Relaxed structures: amorphous Ti64Ca36

A learned potential made each cell by melting and quenching, and DFT then relaxed it at 0 K.

A cell of the glass, with its volume free (36 Ca and 64 Ti atoms), relaxed in r2SCAN:
100
Lattice="13.6829 0 0 0 13.6829 0 0 0 13.6829" pbc="T T T"
Ti 13.11 10.72 0.258
Ti 10.327 0.832 0.454
Ti 2.044 2.626 0.562
Ti 12.698 13.449 0.588
Ti 12.955 2.539 0.66
Ti 10.233 8.549 0.823
Ti 10.559 11.511 0.835
Ti 3.958 4.559 0.893
Ti 1.447 5.615 0.883
Ti 1.743 8.508 0.86
Ti 1.962 11.351 0.937
Ti 3.549 0.075 0.998
Ti 5.097 2.131 1.064
Ti 7.644 3.297 1.138
Ti 9.224 5.896 1.096
Ti 6.631 8.382 1.099
Ti 5.977 12.375 1.102
Ti 7.861 0.59 1.184
Ti 10.436 3.463 1.195
Ti 12.365 5.558 1.15
Ti 6.51 5.678 1.233
Ti 4.109 7.237 1.244
Ti 4.473 10.265 1.268
Ti 8.296 10.7 1.317
Ti 12.809 8.423 1.716
Ti 0.975 0.949 2.322
Ti 11.823 1.376 2.854
Ti 0.737 3.701 2.885
Ti 3.299 2.664 3.061
Ti 10.922 6.889 3.087
Ti 8.437 7.8 3.084
Ti 10.58 9.71 3.103
Ti 9.211 2.457 3.28
Ti 5.551 4.133 3.289
Ti 2.97 5.556 3.311
Ti 0.089 6.313 3.277
Ca 13.371 11.58 3.312
Ti 8.155 5.067 3.439
Ti 11.667 4.138 3.454
Ti 5.711 7.051 3.462
Ca 9.523 12.795 3.526
Ca 2.607 8.889 3.748
Ca 6.139 0.871 3.752
Ca 6.501 10.353 3.812
Ca 3.391 12.444 3.821
Ca 0.806 1.179 5.514
Ca 12.767 8.356 5.675
Ca 3.811 3.805 6.033
Ca 10.875 1.911 6.113
Ca 0.128 4.715 6.069
Ca 10.166 5.586 6.077
Ca 9.082 9.127 6.129
Ca 7.388 2.972 6.254
Ca 11.607 11.889 6.309
Ca 6.501 6.51 6.413
Ca 2.785 7.19 6.677
Ca 7.903 12.91 6.738
Ca 5.265 10.094 6.932
Ca 1.658 11.165 6.867
Ca 4.344 0.23 7.004
Ca 13.014 0.083 9.038
Ca 2.108 2.823 9.099
Ca 9.902 10.943 9.407
Ca 12.072 3.613 9.456
Ca 8.346 4.585 9.543
Ca 13.385 9.802 9.48
Ca 10.702 7.27 9.605
Ca 4.596 5.488 9.725
Ca 9.451 0.861 9.79
Ca 5.859 1.97 9.815
Ca 0.725 6.301 9.811
Ca 3.425 9.145 9.841
Ca 7.057 8.327 9.957
Ca 6.351 12.047 10.124
Ca 2.675 12.826 10.152
Ti 0.712 2.083 11.815
Ti 13.558 12.214 11.751
Ti 11.867 1.196 11.994
Ti 2.515 4.299 12.142
Ti 11.095 12.215 12.104
Ti 3.565 1.649 12.248
Ti 11.674 9.43 12.157
Ti 10.514 3.766 12.306
Ti 1.471 9.923 12.283
Ti 2.622 7.04 12.424
Ti 9.181 10.203 12.37
Ti 8.333 2.013 12.505
Ti 13.259 4.595 12.498
Ti 7.975 4.915 12.53
Ti 5.688 3.667 12.566
Ti 5.59 6.592 12.609
Ti 10.956 6.517 12.685
Ti 8.366 7.598 12.749
Ti 5.958 0.441 12.812
Ti 13.553 7.478 12.792
Ti 4.151 9.017 12.824
Ti 4.083 11.897 12.767
Ti 8.317 12.669 12.789
Ti 6.489 10.386 12.876
Ti 1.513 13.625 13.254

A cell of the glass, with its volume free (36 Ca and 64 Ti atoms), relaxed in r2SCAN:
100
Lattice="13.7487 0 0 0 13.7487 0 0 0 13.7487" pbc="T T T"
Ca 5.954 9.355 0.021
Ca 3.522 1.653 0.102
Ti 8.183 3.706 0.062
Ti 9.228 8.255 0.177
Ca 1.54 4.783 0.325
Ti 5.489 4.486 0.353
Ca 11.589 3.625 0.6
Ca 2.784 11.819 0.601
Ti 11.981 7.192 0.709
Ca 6.491 13.041 0.986
Ti 6.31 2.356 1.656
Ti 9.766 5.943 1.729
Ca 9.181 11.04 1.814
Ti 8.741 1.926 2.243
Ca 4.408 7.035 2.272
Ti 7.631 7.364 2.29
Ti 7.457 4.562 2.544
Ca 13.263 10.103 2.508
Ca 11.692 13.632 2.502
Ti 10.303 8.331 2.904
Ca 3.973 3.466 3.286
Ca 1.361 0.087 3.511
Ca 0.939 7.05 3.494
Ca 13.702 3.347 3.594
Ti 10.016 3.741 3.626
Ti 11.706 5.896 3.642
Ca 2.94 10.353 3.908
Ca 6.699 9.843 4.207
Ca 5.132 0.029 4.258
Ti 9.09 6.344 4.397
Ti 7.501 2.702 4.478
Ti 11.094 10.855 4.585
Ca 8.648 13.281 4.676
Ti 6.128 5.673 4.76
Ti 11.306 1.76 5.067
Ti 11.922 8.233 5.093
Ti 0.051 11.428 5.564
Ti 9.467 9.194 5.772
Ti 11.019 4.287 5.929
Ca 2.721 5.143 5.908
Ti 11.707 12.993 5.901
Ti 8.108 4.75 6.325
Ti 0.568 8.753 6.347
Ti 5.864 3.102 6.367
Ti 13.232 6.096 6.38
Ti 0.039 0.622 6.538
Ti 7.544 7.385 6.486
Ca 4.027 8.17 6.595
Ca 2.894 1.697 6.72
Ti 13.526 3.31 6.754
Ti 9.037 2.119 6.858
Ti 10.273 6.797 6.92
Ti 11.804 10.098 7.154
Ti 5.625 5.441 7.447
Ca 2.816 11.777 7.448
Ti 11.493 1.519 7.69
Ca 9.529 12.156 8.02
Ca 6.343 0.299 8.051
Ti 13.337 12.268 8.114
Ti 1.385 6.956 8.246
Ca 6.594 9.91 8.385
Ti 10.392 3.96 8.527
Ti 12.524 7.726 8.485
Ti 9.544 8.633 8.64
Ti 7.458 3.454 8.732
Ti 0.475 9.721 8.787
Ti 2.02 4.165 8.866
Ti 13.111 4.932 9.012
Ti 13.626 2.098 9.126
Ti 4.863 3.256 9.11
Ti 7.831 6.232 9.148
Ti 9.321 1.813 9.67
Ti 4.121 6.085 9.687
Ti 11.75 10.057 9.846
Ti 10.567 6.397 9.864
Ca 2.585 0.894 10.203
Ca 3.221 9.03 10.41
Ca 11.749 13.529 10.443
Ti 1.527 5.996 10.773
Ti 11.573 3.225 10.874
Ti 6.1 7.747 10.86
Ti 8.965 4.297 10.986
Ti 13.514 8.255 11.009
Ti 6.177 4.896 11.129
Ti 0.51 3.579 11.177
Ti 3.473 4.025 11.25
Ti 8.633 7.839 11.182
Ca 0.919 11.582 11.224
Ca 5.015 12.067 11.2
Ca 8.618 11.06 11.485
Ca 6.439 1.779 11.715
Ti 12.575 5.701 11.84
Ti 11.185 8.212 11.873
Ti 4.408 6.41 12.408
Ti 10.046 6.064 12.695
Ca 9.597 0.752 13.076
Ca 0.025 0.986 13.201
Ca 11.901 10.891 13.233
Ti 7.286 6.314 13.273
Ca 1.58 8.334 13.637

A cell of the glass, with its volume free (36 Ca and 64 Ti atoms), relaxed in r2SCAN:
100
Lattice="13.7767 0 0 0 13.7767 0 0 0 13.7767" pbc="T T T"
Ca 8.762 0.528 0.003
Ca 2.737 8.225 0.11
Ti 5.321 13.278 0.051
Ca 8.427 10.841 0.219
Ti 1.355 1.987 0.277
Ti 12.421 1.325 0.529
Ti 0.64 13.022 0.726
Ti 4.113 1.953 1.096
Ca 3.073 4.881 1.295
Ca 6.537 7.196 1.289
Ca 13.115 4.244 1.828
Ca 11.837 9.959 1.856
Ti 2.995 13.606 1.919
Ti 12.427 13.079 2.422
Ca 10.29 6.541 2.523
Ca 5.263 10.755 2.48
Ca 6.433 0.531 2.899
Ti 0.625 1.427 2.876
Ca 10.132 2.238 2.875
Ca 1.517 10.44 2.919
Ca 6.703 4.107 3.152
Ca 0.563 7.057 3.199
Ca 9.521 12.279 3.441
Ca 4.044 7.064 4.128
Ti 0.786 13.085 4.22
Ti 12.214 0.672 4.661
Ca 3.039 3.181 4.679
Ca 8.23 8.358 4.905
Ti 12.687 11.443 4.897
Ti 13.017 3.531 4.967
Ti 12.011 8.832 5.032
Ca 3.881 13.495 5.3
Ca 9.958 4.505 5.546
Ti 12.423 6.353 5.5
Ti 0.862 8.376 5.925
Ti 0.501 1.422 5.954
Ca 7.075 11.861 5.988
Ti 10.409 10.488 6.096
Ti 0.982 5.465 6.305
Ca 4.32 9.751 6.332
Ca 7.83 1.646 6.37
Ti 1.287 11.369 6.374
Ca 6.663 5.37 6.566
Ti 10.247 13.185 6.623
Ti 12.839 13.011 7.138
Ti 10.676 7.995 7.244
Ti 11.695 1.898 7.261
Ti 12.752 4.405 7.498
Ti 12.966 9.933 7.525
Ti 2.014 0.063 7.617
Ca 3.482 6.381 7.778
Ti 1.303 2.973 7.942
Ti 13.285 7.158 8.024
Ti 8.534 9.821 7.998
Ti 1.616 8.877 8.477
Ti 3.362 11.6 8.675
Ti 8.418 12.57 8.748
Ti 10.856 11.304 8.752
Ca 4.454 3.018 8.883
Ca 9.9 5.203 8.93
Ti 5.359 13.535 8.938
Ti 0.706 11.946 9.048
Ti 11.117 0.077 9.217
Ti 13.773 0.892 9.155
Ti 6.088 11.023 9.171
Ti 1.107 5.092 9.367
Ca 7.162 7.506 9.373
Ti 4.129 8.94 9.498
Ti 10.451 8.895 9.833
Ti 12.68 3.129 9.889
Ti 2.901 0.265 10.042
Ca 8.339 2.078 9.979
Ti 13.335 9.311 10.309
Ti 8.196 10.43 10.586
Ti 1.583 2.648 10.732
Ti 1.8 7.541 10.822
Ti 12.562 11.946 10.828
Ca 12.304 6.229 10.856
Ti 2.315 10.18 10.966
Ti 7.133 13.005 11.05
Ti 9.902 12.354 11.242
Ti 4.507 12.253 11.334
Ti 5.163 1.109 11.424
Ca 4.631 5.897 11.406
Ti 11.113 1.35 11.737
Ti 1.367 12.447 11.778
Ti 13.617 0.749 11.931
Ti 1.516 5.199 12.127
Ti 11.284 10.029 12.184
Ca 5.538 9.569 12.326
Ti 13.241 3.311 12.523
Ca 9.081 7.503 12.502
Ti 3.417 3.129 12.572
Ti 3.038 0.406 12.885
Ti 0.076 10.482 12.981
Ca 10.186 4.12 13.126
Ca 6.622 3.404 13.312
Ti 11.784 12.617 13.366
Ca 13.137 7.389 13.59
Ti 2.9 11.588 13.758

A cell of the glass, with its volume free (36 Ca and 64 Ti atoms), relaxed in r2SCAN:
100
Lattice="13.7706 0 0 0 13.7706 0 0 0 13.7706" pbc="T T T"
Ca 4.78 12.312 0.129
Ti 0.7 7.021 0.323
Ca 7.61 1.307 0.424
Ca 1.832 10.144 0.433
Ti 12.472 5.11 0.58
Ca 12.19 11.298 0.791
Ti -0.001 2.797 0.888
Ca 3.408 5.062 1.146
Ti 11.818 0.899 1.749
Ca 1.099 13.442 1.733
Ti 9.378 3.78 1.94
Ca 7.283 6.578 2.156
Ca 9.739 9.318 2.33
Ti 10.731 6.186 2.488
Ti 0.578 4.971 2.698
Ca 9.065 12.989 2.778
Ca 4.548 1.022 2.898
Ti 11.969 3.589 2.879
Ti 1.669 2.413 3.047
Ca 6.197 10.397 3.032
Ca 13.422 8.35 3.124
Ca 3.42 7.901 3.16
Ti 10.191 1.915 4.024
Ti 12.959 1.329 4.062
Ca 6.684 3.626 4.217
Ti 3.234 4.287 4.191
Ca 2.838 11.643 4.322
Ti 9.844 4.477 4.471
Ca 12.446 11.973 4.591
Ti 12.506 5.621 4.88
Ti 1.474 6.076 5.016
Ti 0.632 3.508 5.344
Ti 1.237 0.637 5.379
Ca 8.472 7.403 5.437
Ti 3.158 2.116 5.638
Ca 6.657 0.237 5.728
Ca 8.922 10.898 5.862
Ti 10.029 0.056 6.07
Ti 11.697 3.247 6.117
Ca 5.028 6.578 6.126
Ti 9.068 2.612 6.546
Ca 1.813 8.608 6.729
Ti 12.536 0.842 6.793
Ti 2.804 4.553 6.849
Ca 11.903 8.488 6.781
Ti 10.382 5.359 6.875
Ca 5.334 10.347 6.976
Ti 5.231 2.997 7.196
Ti 0.199 5.435 7.31
Ti 7.669 4.707 7.541
Ca 0.744 11.883 7.698
Ti 1.131 2.184 7.789
Ti 11.222 12.439 8.045
Ca 3.766 0.106 8.062
Ti 8.398 13.128 8.309
Ti 10.252 1.107 8.609
Ti 7.599 2.234 8.822
Ti 12.626 3.221 8.875
Ti 9.312 6.572 8.864
Ti 12.007 6.103 8.957
Ti 2.902 6.419 8.971
Ti 9.834 3.757 9.072
Ti 5.292 4.652 9.072
Ca 8.973 9.854 9.2
Ti 13.165 0.433 9.326
Ti 3.075 3.341 9.266
Ti 0.231 7.784 9.646
Ca 5.903 7.618 9.7
Ti 12.425 10.197 9.659
Ti 0.919 4.918 9.98
Ca 2.767 9.77 10.159
Ti 7.799 4.861 10.359
Ca 6.104 11.894 10.361
Ti 10.124 12.501 10.514
Ti 0.877 2.243 10.728
Ti 8.527 0.54 10.949
Ti 11.171 8.012 10.876
Ti 11.253 1.351 11.024
Ca 5.429 1.889 10.954
Ti 10.526 5.327 11.137
Ti 3.694 5.166 11.235
Ca 2.047 13.001 11.26
Ti 12.676 12.326 11.497
Ti 1.863 7.069 11.562
Ti 9.073 3.041 11.727
Ti 12.595 3.591 11.773
Ti 10.972 10.24 11.898
Ti 13.094 6.371 11.964
Ti 13.49 9.15 11.988
Ca 8.394 7.804 12.466
Ti 1.208 4.545 12.668
Ti 13.128 0.942 12.895
Ti 10.557 13.621 13.033
Ca 6.469 4.538 13.199
Ca 4.686 8.224 13.183
Ca 8.267 11.345 13.217
Ca 2.998 1.984 13.413
Ti 10.979 2.582 13.723
Ti 9.912 5.292 13.705
Ti 11.611 7.797 13.756

A cell of the glass, with its volume free (36 Ca and 64 Ti atoms), relaxed in r2SCAN:
100
Lattice="13.8009 0 0 0 13.8009 0 0 0 13.8009" pbc="T T T"
Ti 5.759 10.819 0.068
Ti 10.288 7.133 0.213
Ti 3.141 10.155 0.176
Ca 1.19 4.412 0.266
Ti 8.194 9.218 0.263
Ti 11.75 9.354 0.444
Ti 8.035 12.051 0.476
Ca 10.954 13.572 0.474
Ti 2.472 7.601 0.576
Ti 13.456 7.305 0.753
Ti 0.632 9.707 1.463
Ca 1.658 12.725 1.467
Ca 7.341 1.317 1.744
Ca 8.226 4.843 1.678
Ti 9.893 10.724 1.768
Ca 4.483 5.59 2.217
Ti 4.631 8.855 2.179
Ti 7.016 7.601 2.423
Ti 12.472 11.347 2.37
Ti 7.275 10.421 2.506
Ti 9.761 8.107 2.733
Ca 3.537 2.04 2.781
Ca 13.289 1.451 2.862
Ca 11.832 5.492 2.897
Ca 5.154 12.483 2.985
Ti 1.293 7.824 3.186
Ti 12.483 8.575 3.153
Ti 2.838 10.327 3.193
Ca 9.296 12.889 4.003
Ca 9.998 2.716 4.173
Ca 1.287 4.747 4.324
Ti 8.559 6.279 4.448
Ti 0.377 10.21 4.354
Ti 3.495 7.662 4.481
Ti 10.773 10.196 4.478
Ti 8.157 9.075 4.597
Ti 5.383 9.816 4.78
Ca 6.347 3.911 5.062
Ti 5.918 6.989 5.111
Ca 2.161 13.039 5.298
Ti 10.344 7.835 5.524
Ti 2.667 10.004 5.787
Ca 6.218 0.426 5.888
Ti 7.375 11.209 6.087
Ti 1.42 7.596 6.229
Ti 12.634 8.734 6.28
Ti 3.678 5.731 6.425
Ca 12.26 12.264 6.418
Ca 13.173 1.977 6.52
Ca 11.754 5.365 6.596
Ca 3.209 2.528 6.943
Ti 4.836 11.238 7.024
Ti 8.587 6.307 7.101
Ti 4.239 8.333 7.054
Ti 7.149 8.699 7.06
Ti 9.612 9.926 7.108
Ca 9.164 2.835 7.615
Ti 6.05 6.19 7.715
Ti 0.71 10.077 7.654
Ca 8.954 13.055 8.258
Ca 0.892 5.088 8.367
Ti 10.413 7.734 8.681
Ti 11.807 9.99 8.773
Ti 6.672 10.741 9.014
Ca 1.462 13.374 9.026
Ti 13.386 7.995 9.131
Ti 2.233 8.208 9.072
Ti 3.312 10.652 9.171
Ca 5.966 3.47 9.279
Ti 3.843 6.033 9.264
Ca 5.221 13.675 9.34
Ti 7.81 7.649 9.488
Ti 5.124 8.501 9.572
Ti 9.179 10.174 9.805
Ca 12.231 2.648 10.023
Ti 0.492 10.369 10.262
Ca 11.737 12.73 10.408
Ca 9.032 4.954 10.63
Ca 2.623 3.135 10.778
Ti 5.957 6.418 11.135
Ti 1.325 6.639 11.19
Ti 4.991 11.08 11.193
Ti 9.587 8.195 11.519
Ti 12.114 9.115 11.491
Ti 3.441 9.001 11.56
Ti 6.895 9.126 11.608
Ti 7.551 11.757 11.618
Ca 8.497 1.139 11.672
Ca 12.192 5.999 11.661
Ti 2.269 11.512 11.798
Ti 3.523 6.287 11.975
Ti 0.908 8.954 12.547
Ca 0.366 0.762 12.644
Ti 10.132 10.869 12.581
Ca 4.65 0.055 13.001
Ti 7.798 6.777 13.019
Ti 13.246 11.219 12.976
Ca 5.613 3.879 13.051
Ti 5.343 7.964 13.612
Ca 11.035 3.397 13.793

A cell of the glass, with its volume free (36 Ca and 64 Ti atoms), relaxed in r2SCAN:
100
Lattice="13.769 0 0 0 13.769 0 0 0 13.769" pbc="T T T"
Ti 10.187 10.596 0.139
Ca 12.062 6.691 0.19
Ti 6.272 10.373 0.395
Ca 8.555 7.734 0.476
Ti 1.16 11.633 0.508
Ca 2.948 3.288 0.871
Ti 3.512 12.913 0.985
Ti 12.937 9.811 1.066
Ti 7.028 13.086 1.084
Ti 12.005 0.839 1.409
Ca 1.531 7.629 1.654
Ti 9.785 12.853 1.84
Ca 8.799 2.039 1.983
Ti 0.969 0.233 2.068
Ca 13.416 3.526 2.104
Ti 3.007 10.426 2.338
Ti 7.967 10.717 2.252
Ti 12.358 12.1 2.396
Ti 5.366 11.67 2.723
Ca 5.352 8.473 2.877
Ca 6.632 4.954 3.07
Ca 5.09 1.443 3.163
Ti 0.74 11.009 3.353
Ca 10.332 4.955 3.455
Ca 12.043 8.451 3.722
Ti 2.736 12.881 3.875
Ti 7.986 12.922 3.867
Ti 10.887 0.04 3.96
Ca 3.342 5.44 4.195
Ti 9.845 11.206 4.257
Ca 8.613 8.088 4.535
Ti 13.728 13.355 4.551
Ca 1.857 2.107 4.891
Ti 1.86 8.847 4.962
Ti 6.894 10.726 4.967
Ca 0.029 5.749 5.133
Ti 3.974 10.808 5.061
Ti 12.506 11.125 5.159
Ti 5.647 13.012 5.488
Ca 8.203 1.898 5.571
Ca 11.996 2.433 5.739
Ti 1.406 11.425 6.075
Ca 5.045 7.854 6.312
Ti 10.954 13.123 6.566
Ti 8.234 12.204 6.704
Ca 7.803 5.259 6.842
Ti 13.628 9.127 6.805
Ti 10.693 10.283 6.788
Ti 3.339 13.316 6.775
Ca 4.629 2.91 7.077
Ca 11.111 6.845 7.193
Ti 0.584 0.057 7.382
Ti 5.15 11.25 7.466
Ti 2.67 9.573 7.591
Ti 12.967 11.537 7.856
Ca 1.85 6.625 7.99
Ca 7.987 9.177 8.127
Ti 5.828 0.057 8.167
Ti 8.791 0.488 8.229
Ca 0.831 3.149 8.432
Ti 1.894 11.927 8.896
Ti 9.947 11.886 8.912
Ti 12.029 0.035 9.114
Ca 10.88 3.187 9.089
Ti 3.19 0.658 9.275
Ti 0.568 9.484 9.484
Ti 11.635 9.71 9.471
Ca 7.301 2.995 9.745
Ca 5.23 6.476 9.693
Ti 7.39 12.363 9.767
Ti 4.479 12.13 9.944
Ca 12.574 6.638 10.332
Ti 3.034 9.658 10.452
Ti 0.901 0.446 10.551
Ti 9.366 0.54 10.718
Ca 8.986 6.48 10.661
Ti 13.422 11.759 10.757
Ti 5.685 0.559 10.868
Ca 3.743 3.366 10.99
Ca 6.188 9.516 11.196
Ti 9.405 9.746 11.181
Ti 12.107 0.63 11.507
Ti 10.713 11.878 11.465
Ca 1.957 6.748 11.691
Ti 2.279 11.978 11.701
Ca 0.18 3.436 12.052
Ti 11.969 9.515 12.207
Ti 3.149 0.63 12.446
Ti 0.935 9.616 12.404
Ti 8.106 11.984 12.574
Ti 5.289 12.372 12.695
Ti 7.644 0.974 12.782
Ca 10.4 3.332 12.821
Ca 6.721 4.18 13.149
Ti 10.178 0.071 13.246
Ti 0.405 0.528 13.288
Ti 3.547 10.232 13.355
Ti 12.458 12.108 13.436
Ti 5.269 1.235 13.562
Ca 4.762 7.112 13.563
